Relaxed crystal structures

NiSnGe2As4 (I-42m), relaxed in HSE06+D3:
{"group": "I-42m", "cell": {"a": 5.602, "c": 11.304}, "sites": [["Ni", "2a", 0, 0, 0], ["Ge", "4d", 0, 0.5, 0.25], ["Sn", "2b", 0, 0, 0.5], ["As", "8i", 0.2779, 0.2779, 0.379]]}

NiSnSi2As4 (I-42m), relaxed in HSE06+D3:
{"group": "I-42m", "cell": {"a": 5.479, "c": 11.186}, "sites": [["Ni", "2a", 0, 0, 0], ["Si", "4d", 0, 0.5, 0.25], ["Sn", "2b", 0, 0, 0.5], ["As", "8i", 0.2776, 0.2776, 0.3737]]}

Mg2TiSnAs4 (I-42m), relaxed in HSE06+D3:
{"group": "I-42m", "cell": {"a": 5.84, "c": 11.856}, "sites": [["Ti", "2a", 0, 0, 0], ["Mg", "4d", 0, 0.5, 0.25], ["Sn", "2b", 0, 0, 0.5], ["As", "8i", 0.2608, 0.2608, 0.3788]]}

MgSnAs2 (P-4m2), relaxed in HSE06+D3:
{"group": "P-4m2", "cell": {"a": 4.171, "c": 6.057}, "sites": [["Mg", "1a", 0, 0, 0], ["Sn", "1c", 0.5, 0.5, 0.5], ["As", "2g", 0, 0.5, 0.2445]]}

NiSn3Sb4 (I-42m), relaxed in HSE06+D3:
{"group": "I-42m", "cell": {"a": 6.236, "c": 12.512}, "sites": [["Ni", "2a", 0, 0, 0], ["Sn", "4d", 0, 0.5, 0.25], ["Sn", "2b", 0, 0, 0.5], ["Sb", "8i", 0.2775, 0.2775, 0.3887]]}

PtSnGe2As4 (I-42m), relaxed in HSE06+D3:
{"group": "I-42m", "cell": {"a": 5.684, "c": 11.619}, "sites": [["Pt", "2a", 0, 0, 0], ["Ge", "4d", 0, 0.5, 0.25], ["Sn", "2b", 0, 0, 0.5], ["As", "8i", 0.2668, 0.2668, 0.3741]]}

CrIn2SnAs4 (I-42m), relaxed in HSE06+D3:
{"group": "I-42m", "cell": {"a": 6.151, "c": 11.078}, "sites": [["Cr", "2a", 0, 0, 0], ["In", "4d", 0, 0.5, 0.25], ["Sn", "2b", 0, 0, 0.5], ["As", "8i", 0.2535, 0.2535, 0.3826]]}

ZnAl2SnAs4 (I-42m), relaxed in HSE06+D3:
{"group": "I-42m", "cell": {"a": 5.709, "c": 11.391}, "sites": [["Zn", "2a", 0, 0, 0], ["Al", "4d", 0, 0.5, 0.25], ["Sn", "2b", 0, 0, 0.5], ["As", "8i", 0.2607, 0.2607, 0.3697]]}

Zn2SnSiAs4 (I-42m), relaxed in HSE06+D3:
{"group": "I-42m", "cell": {"a": 5.629, "c": 11.338}, "sites": [["Si", "2a", 0, 0, 0], ["Zn", "4d", 0, 0.5, 0.25], ["Sn", "2b", 0, 0, 0.5], ["As", "8i", 0.2699, 0.2699, 0.3706]]}

Mg2SnGeAs4 (I-42m), relaxed in HSE06+D3:
{"group": "I-42m", "cell": {"a": 5.751, "c": 12.054}, "sites": [["Ge", "2a", 0, 0, 0], ["Mg", "4d", 0, 0.5, 0.25], ["Sn", "2b", 0, 0, 0.5], ["As", "8i", 0.2645, 0.2645, 0.3772]]}

CuAlSn2As4 (I-42m), relaxed in r2SCAN:
{"group": "I-42m", "cell": {"a": 5.858, "c": 11.568}, "sites": [["Cu", "2a", 0, 0, 0], ["Sn", "4d", 0, 0.5, 0.25], ["Al", "2b", 0, 0, 0.5], ["As", "8i", 0.2565, 0.2565, 0.3907]]}
